Relaxed point defects in MoGe2 (I4/mmm)

Each is one defect in a periodic cell, named by the atoms that it adds and removes. Nearby atoms may have rearranged, and its site needn't be the most stable one. Unless it was free, the lattice is the bulk crystal's, which may come from another functional.

One interstitial H atom (Ge24HMo12), relaxed in r2SCAN with the lattice free:
37
Lattice="0 -0.0001 8.2095 -1.667 -8.3103 -4.1048 3.3253 -23.2671 -16.4192" pbc="T T T"
Ge 1.65 -28.241 -17.781
Ge 1.644 -28.24 -15.123
Ge 1.646 -24.934 -15.126
H 1.647 -23.256 -13.151
Mo 1.649 -28.239 -12.349
Mo 1.645 -24.923 -12.334
Mo 1.65 -21.589 -12.334
Ge 3.322 -23.258 -11.005
Ge 1.644 -24.913 -9.561
Ge 1.651 -21.599 -9.561
Ge 1.645 -18.272 -9.571
Ge 1.492 -14.947 -9.625
Mo 3.316 -23.256 -8.23
Mo -0.015 -16.608 -8.243
Ge 1.649 -21.578 -6.917
Ge 1.652 -18.272 -6.913
Ge 1.64 -14.943 -6.901
Ge 1.653 -11.628 -6.91
Ge -0.001 -16.608 -5.472
Ge -0.011 -13.283 -5.465
Ge -0.019 -9.962 -5.466
Mo 1.646 -18.273 -4.139
Mo 1.646 -14.946 -4.125
Mo 1.653 -11.622 -4.138
Ge -0.035 -16.639 -2.828
Ge -0.033 -13.255 -2.825
Ge 0.003 -9.991 -2.825
Ge 0.006 -6.606 -2.828
Ge 1.654 -11.621 -1.359
Ge -1.522 -8.298 -1.415
Mo -0.009 -13.28 -0.034
Mo -0.021 -9.964 -0.034
Mo -0.014 -6.637 -0.033
Mo -0.016 -3.313 -0.033
Ge -0.029 -6.637 2.738
Ge -0.017 -3.313 2.746
Ge -0.016 -3.307 5.405
